Relaxed structures: P21/c NdSe2(100) on R-3m RbSmSe2(10-11)

4 cells of NdSe2(100) on 4 of RbSmSe2(10-11), with [010] along [01-1-1]; the film is strained by −0.3% and −2.1% in the plane and +1.0% along its normal. The learned potential PET-MAD placed the film on the substrate, for up to three pairs of terminations. DFT then relaxed up to 6 Å on each side of the interface, with the rest of the substrate held and the rest of the film rigid, and the same atoms of each slab alone.

The interface (48 Nd, 20 Rb, 136 Se and 20 Sm atoms), relaxed in r2SCAN+rVV10:
224
Lattice="-2.1445 8.0051 0 -15.0114 -8.0051 0 0 0 57.6" pbc="T T F"
Rb -10.751 -2.532 7.006
Rb -4.317 5.473 7.006
Se -8.606 -0.198 7.994
Se -12.836 -0.142 7.968
Se -4.258 -0.142 7.968
Se -2.172 7.807 7.994
Sm -12.882 -6.826 9.104
Sm -10.707 1.239 9.149
Sm -6.449 1.179 9.104
Sm -2.13 1.239 9.149
Se -14.995 -4.954 9.899
Se -10.741 -4.895 9.852
Se -8.562 3.051 9.899
Se -4.308 3.11 9.852
Rb -12.923 -2.368 10.619
Rb -8.521 -2.386 10.633
Rb -6.49 5.637 10.619
Rb -2.088 5.619 10.633
Se -15.003 0.217 11.691
Se -10.73 0.212 11.703
Se -6.425 0.217 11.691
Se -2.152 0.212 11.703
Sm -15.011 -6.013 12.544
Sm -12.867 1.992 12.544
Sm -8.578 1.992 12.544
Sm -4.289 1.992 12.544
Se -12.867 -4.249 13.521
Se -8.578 -4.249 13.521
Se -6.434 3.756 13.521
Se -2.144 3.756 13.521
Rb -15.011 -1.723 14.379
Rb -10.723 -1.723 14.379
Rb -6.434 -1.723 14.379
Rb -4.289 6.282 14.379
Se -15.011 -7.203 15.237
Se -12.867 0.802 15.237
Se -8.578 0.802 15.237
Se -4.289 0.802 15.237
Sm -12.867 -5.439 16.214
Sm -10.723 2.566 16.214
Sm -6.433 2.566 16.214
Sm -2.144 2.566 16.214
Se -15.011 -3.674 17.191
Se -10.723 -3.674 17.191
Se -8.578 4.331 17.191
Se -4.289 4.331 17.191
Rb -12.867 -1.149 18.049
Rb -8.578 -1.149 18.049
Rb -4.289 -1.149 18.049
Rb -2.144 6.856 18.049
Se -12.867 -6.629 18.907
Se -10.723 1.377 18.907
Se -6.433 1.377 18.907
Se -2.144 1.377 18.907
Sm -15.045 -4.881 19.867
Sm -10.7 -4.903 19.858
Sm -8.553 3.098 19.898
Sm -4.327 3.155 19.867
Se -2.16 4.949 20.786
Se -8.543 -3.198 20.928
Se -12.865 -3.115 20.857
Se -6.465 4.883 20.899
Rb -2.192 -0.605 21.571
Rb -10.56 -0.68 21.656
Rb -15.172 -0.505 21.692
Rb -6.35 -0.642 22.022
Se -12.906 1.785 22.401
Se -8.48 1.796 22.541
Se -4.28 2.098 22.511
Se -15.204 -6.01 22.651
Sm -12.945 -4.367 23.376
Sm -10.643 3.431 23.493
Sm -2.127 4.089 23.528
Sm -6.444 3.677 23.606
Se -14.935 -2.403 24.344
Se -4.412 5.511 24.492
Se -6.53 -2.836 24.558
Se -10.698 -3.327 24.663
Rb -12.27 -0.432 24.674
Rb -2.729 0.603 24.701
Se -10.186 2.16 26.653
Se -6.107 3.076 26.726
Se -1.997 3.843 26.802
Se -14.142 1.218 26.878
Se -9.047 -1.615 27.031
Se -4.925 -0.648 26.951
Se -0.81 0.076 27.052
Se -12.97 -2.71 27.197
Nd -6.488 -3.324 27.426
Nd -4.59 5.692 27.549
Nd -10.509 -4.134 27.632
Nd -15.523 -1.534 27.638
Nd -7.516 0.612 27.897
Nd -14.452 -5.517 27.952
Nd -11.585 -0.148 28.087
Nd -3.615 1.738 28.107
Se -6.773 -1.66 30.031
Se -8.361 -4.056 30.051
Se -14.919 -3.558 30.126
Se -15.932 0.333 30.101
Se -12.104 2.045 30.098
Se -8.06 2.586 30.088
Se -4.083 3.998 30.069
Se -6.647 5.398 30.062
Se -2.488 5.882 30.062
Se -12.592 -4.589 30.171
Se -10.951 -2.101 30.194
Se -13.675 -0.604 30.21
Se -2.958 -0.221 30.17
Se -9.485 -0.018 30.217
Se -5.756 1.426 30.195
Se -1.479 1.872 30.198
Nd -13.027 -2.73 32.475
Nd -8.945 -1.917 32.459
Nd -4.986 -0.729 32.475
Nd -0.903 0.084 32.459
Nd -14.1 1.272 32.475
Nd -10.018 2.086 32.459
Nd -6.058 3.274 32.475
Nd -1.976 4.087 32.459
Se -14.482 -5.35 33.282
Se -10.469 -4.305 33.289
Se -6.44 -3.349 33.282
Se -15.554 -1.348 33.282
Se -11.541 -0.303 33.289
Se -7.512 0.653 33.282
Se -3.499 1.699 33.289
Se -4.572 5.701 33.289
Se -13.028 -2.802 35.526
Se -8.994 -1.847 35.521
Se -4.986 -0.8 35.526
Se -0.952 0.154 35.521
Se -14.1 1.201 35.526
Se -10.066 2.156 35.521
Se -6.058 3.202 35.526
Se -2.024 4.157 35.521
Nd -14.482 -5.42 36.334
Nd -6.44 -3.419 36.334
Nd -15.554 -1.418 36.334
Nd -7.512 0.583 36.334
Nd -10.523 -4.233 36.352
Nd -11.595 -0.231 36.352
Nd -3.553 1.771 36.352
Nd -4.626 5.773 36.352
Se -12.63 -4.59 38.71
Se -8.435 -4.09 38.703
Se -14.9 -3.564 38.67
Se -11.052 -2.068 38.677
Se -6.858 -1.563 38.67
Se -13.702 -0.588 38.71
Se -9.508 -0.087 38.703
Se -3.01 -0.067 38.677
Se -15.973 0.439 38.67
Se -5.66 1.413 38.71
Se -12.124 1.935 38.677
Se -1.466 1.914 38.703
Se -7.931 2.44 38.67
Se -4.082 3.936 38.677
Se -6.733 5.416 38.71
Se -2.538 5.917 38.703
Nd -13.045 -2.734 41.045
Nd -8.962 -1.921 41.029
Nd -5.003 -0.733 41.045
Nd -0.92 0.08 41.029
Nd -14.117 1.268 41.045
Nd -10.035 2.081 41.029
Nd -6.075 3.269 41.045
Nd -1.993 4.083 41.029
Se -14.499 -5.355 41.852
Se -10.486 -4.31 41.859
Se -6.457 -3.353 41.852
Se -15.571 -1.352 41.852
Se -11.558 -0.307 41.859
Se -7.529 0.649 41.852
Se -3.517 1.694 41.859
Se -4.589 5.697 41.859
Se -13.045 -2.806 44.096
Se -9.011 -1.851 44.091
Se -5.003 -0.805 44.096
Se -0.969 0.15 44.091
Se -14.117 1.196 44.096
Se -10.083 2.152 44.091
Se -6.075 3.198 44.096
Se -2.042 4.153 44.091
Nd -14.499 -5.425 44.904
Nd -10.54 -4.237 44.922
Nd -6.457 -3.423 44.904
Nd -15.571 -1.422 44.904
Nd -11.612 -0.235 44.922
Nd -7.529 0.579 44.904
Nd -3.57 1.766 44.922
Nd -4.643 5.769 44.922
Se -12.638 -4.584 47.324
Se -8.455 -4.092 47.314
Se -14.917 -3.567 47.292
Se -11.058 -2.072 47.299
Se -6.875 -1.566 47.292
Se -13.71 -0.582 47.324
Se -9.527 -0.09 47.314
Se -3.016 -0.071 47.299
Se -15.989 0.436 47.292
Se -5.668 1.419 47.324
Se -12.13 1.93 47.299
Se -1.486 1.911 47.314
Se -7.947 2.437 47.292
Se -4.088 3.932 47.299
Se -6.741 5.422 47.324
Se -2.558 5.914 47.314
Nd -13.049 -2.725 49.687
Nd -8.97 -1.921 49.663
Nd -5.007 -0.723 49.687
Nd -0.928 0.081 49.663
Nd -14.121 1.278 49.687
Nd -10.042 2.082 49.663
Nd -6.08 3.279 49.687
Nd -2 4.083 49.663
Se -14.503 -5.359 50.573
Se -10.497 -4.297 50.581
Se -6.461 -3.358 50.573
Se -15.575 -1.357 50.573
Se -11.569 -0.294 50.581
Se -7.533 0.645 50.573
Se -3.527 1.707 50.581
Se -4.599 5.709 50.581

The slab of R-3m RbSmSe2(10-11) alone (20 Rb, 40 Se and 20 Sm atoms), relaxed in r2SCAN+rVV10:
80
Lattice="-2.1445 8.0051 0 -15.0114 -8.0051 0 0 0 32" pbc="T T F"
Rb -10.751 -2.532 6.774
Rb -4.317 5.473 6.774
Se -12.836 -0.142 7.735
Se -4.258 -0.142 7.735
Se -8.606 -0.198 7.762
Se -2.172 7.807 7.762
Sm -12.882 -6.826 8.872
Sm -10.707 1.239 8.917
Sm -6.449 1.179 8.872
Sm -2.13 1.239 8.917
Se -10.741 -4.895 9.62
Se -4.308 3.11 9.62
Se -14.995 -4.954 9.666
Se -8.562 3.051 9.666
Rb -12.923 -2.368 10.387
Rb -8.521 -2.386 10.401
Rb -6.49 5.637 10.387
Rb -2.088 5.619 10.401
Se -15.003 0.217 11.459
Se -10.73 0.212 11.47
Se -6.425 0.217 11.459
Se -2.152 0.212 11.47
Sm -15.011 -6.013 12.312
Sm -12.867 1.992 12.312
Sm -8.578 1.992 12.312
Sm -4.289 1.992 12.312
Se -12.867 -4.249 13.289
Se -8.578 -4.249 13.289
Se -6.434 3.756 13.289
Se -2.144 3.756 13.289
Rb -15.011 -1.723 14.147
Rb -10.723 -1.723 14.147
Rb -6.434 -1.723 14.147
Rb -4.289 6.282 14.147
Se -15.011 -7.203 15.004
Se -12.867 0.802 15.004
Se -8.578 0.802 15.004
Se -4.289 0.802 15.004
Sm -12.867 -5.439 15.981
Sm -10.723 2.566 15.981
Sm -6.433 2.566 15.981
Sm -2.144 2.566 15.981
Se -15.011 -3.674 16.958
Se -10.723 -3.674 16.958
Se -8.578 4.331 16.958
Se -4.289 4.331 16.958
Rb -12.867 -1.149 17.816
Rb -8.578 -1.149 17.816
Rb -4.289 -1.149 17.816
Rb -2.144 6.856 17.816
Se -12.867 -6.629 18.674
Se -10.723 1.377 18.674
Se -6.433 1.377 18.674
Se -2.144 1.377 18.674
Sm -15.013 -4.89 19.635
Sm -10.721 -4.907 19.638
Sm -8.579 3.116 19.635
Sm -4.288 3.098 19.638
Se -12.855 -3.059 20.525
Se -8.589 -3.065 20.532
Se -6.421 4.946 20.525
Se -2.156 4.94 20.533
Rb -15.062 -0.527 21.599
Rb -10.669 -0.539 21.614
Rb -6.485 -0.527 21.6
Rb -2.093 -0.54 21.619
Se -15.03 -5.989 22.332
Se -8.597 2.017 22.332
Se -4.272 1.949 22.398
Se -12.85 1.95 22.399
Sm -12.88 -4.134 23.108
Sm -8.564 -4.078 23.146
Sm -6.447 3.87 23.109
Sm -2.13 3.925 23.146
Se -14.983 -2.654 24.293
Se -10.75 -2.699 24.318
Se -6.404 -2.654 24.293
Se -4.316 5.301 24.322
Rb -12.85 -0.318 25.273
Rb -4.268 -0.317 25.268

The strained slab of P21/c NdSe2(100) alone (48 Nd and 96 Se atoms), relaxed in r2SCAN+rVV10:
144
Lattice="-2.1445 8.0051 0 -15.0114 -8.0051 0 0 0 38.4" pbc="T T F"
Se -13.022 -2.842 7.411
Se -8.977 -1.917 7.404
Se -4.98 -0.84 7.411
Se -0.935 0.085 7.404
Se -14.094 1.161 7.411
Se -10.05 2.086 7.404
Se -6.053 3.162 7.411
Se -2.008 4.087 7.404
Nd -14.479 -5.503 8.323
Nd -10.529 -4.264 8.341
Nd -15.551 -1.5 8.323
Nd -11.602 -0.261 8.341
Nd -7.509 0.501 8.323
Nd -3.56 1.74 8.341
Nd -8.582 4.504 8.323
Nd -4.632 5.743 8.341
Se -14.893 -3.629 10.623
Se -11.031 -2.108 10.631
Se -6.851 -1.628 10.623
Se -2.989 -0.107 10.631
Se -15.966 0.373 10.623
Se -12.103 1.894 10.631
Se -7.924 2.375 10.623
Se -4.061 3.895 10.631
Se -12.603 -4.643 10.661
Se -8.434 -4.126 10.654
Se -13.676 -0.641 10.661
Se -9.506 -0.124 10.654
Se -5.634 1.36 10.661
Se -1.464 1.878 10.654
Se -6.706 5.363 10.661
Se -2.537 5.88 10.654
Nd -13.032 -2.779 12.985
Nd -8.949 -1.966 12.968
Nd -4.99 -0.778 12.985
Nd -0.908 0.035 12.968
Nd -14.104 1.223 12.985
Nd -10.022 2.036 12.968
Nd -6.062 3.224 12.985
Nd -1.98 4.038 12.968
Se -14.486 -5.4 13.791
Se -10.473 -4.354 13.799
Se -6.444 -3.398 13.791
Se -15.558 -1.397 13.791
Se -11.546 -0.352 13.799
Se -7.516 0.604 13.791
Se -3.504 1.649 13.799
Se -4.576 5.652 13.799
Se -13.032 -2.851 16.036
Se -8.998 -1.896 16.031
Se -4.99 -0.85 16.036
Se -0.956 0.105 16.031
Se -14.104 1.152 16.036
Se -10.07 2.107 16.031
Se -6.062 3.153 16.036
Se -2.029 4.108 16.031
Nd -14.486 -5.47 16.843
Nd -15.558 -1.467 16.843
Nd -7.516 0.534 16.843
Nd -8.589 4.537 16.843
Nd -10.527 -4.282 16.861
Nd -11.599 -0.28 16.861
Nd -3.558 1.722 16.861
Nd -4.63 5.724 16.861
Se -12.634 -4.64 19.22
Se -8.44 -4.139 19.212
Se -14.904 -3.613 19.18
Se -11.056 -2.117 19.187
Se -6.863 -1.612 19.18
Se -13.706 -0.637 19.22
Se -9.512 -0.136 19.212
Se -3.014 -0.116 19.187
Se -15.977 0.389 19.18
Se -5.664 1.364 19.22
Se -12.128 1.885 19.187
Se -1.47 1.865 19.212
Se -7.935 2.391 19.18
Se -4.086 3.887 19.187
Se -6.737 5.367 19.22
Se -2.542 5.867 19.212
Nd -8.967 -1.971 21.538
Nd -0.925 0.031 21.538
Nd -10.039 2.032 21.538
Nd -1.997 4.033 21.538
Nd -13.049 -2.784 21.555
Nd -5.007 -0.782 21.555
Nd -14.121 1.219 21.555
Nd -6.079 3.22 21.555
Se -14.503 -5.404 22.362
Se -10.49 -4.359 22.369
Se -6.461 -3.403 22.362
Se -15.575 -1.401 22.362
Se -11.563 -0.356 22.369
Se -7.533 0.6 22.362
Se -3.521 1.645 22.369
Se -4.593 5.648 22.369
Se -13.049 -2.855 24.606
Se -9.015 -1.9 24.601
Se -5.007 -0.854 24.606
Se -0.973 0.101 24.601
Se -14.121 1.147 24.606
Se -10.088 2.102 24.601
Se -6.08 3.149 24.606
Se -2.046 4.104 24.601
Nd -14.503 -5.474 25.413
Nd -10.544 -4.287 25.431
Nd -15.575 -1.471 25.413
Nd -11.616 -0.284 25.431
Nd -7.533 0.53 25.413
Nd -3.575 1.717 25.431
Nd -8.606 4.532 25.413
Nd -4.647 5.72 25.431
Se -12.642 -4.634 27.834
Se -8.459 -4.142 27.824
Se -14.921 -3.616 27.802
Se -11.062 -2.121 27.808
Se -6.879 -1.615 27.802
Se -13.714 -0.631 27.834
Se -9.531 -0.139 27.824
Se -3.02 -0.12 27.808
Se -15.993 0.387 27.802
Se -5.673 1.37 27.834
Se -12.134 1.881 27.808
Se -1.49 1.862 27.824
Se -7.952 2.388 27.802
Se -4.093 3.882 27.808
Se -6.745 5.373 27.834
Se -2.562 5.865 27.824
Nd -13.053 -2.774 30.196
Nd -8.974 -1.97 30.172
Nd -5.011 -0.773 30.196
Nd -0.932 0.031 30.172
Nd -14.125 1.229 30.196
Nd -10.046 2.033 30.172
Nd -6.084 3.23 30.196
Nd -2.005 4.034 30.172
Se -14.507 -5.408 31.083
Se -10.501 -4.346 31.091
Se -6.465 -3.407 31.083
Se -15.579 -1.406 31.083
Se -11.573 -0.344 31.091
Se -7.537 0.595 31.083
Se -3.531 1.658 31.091
Se -4.603 5.66 31.091
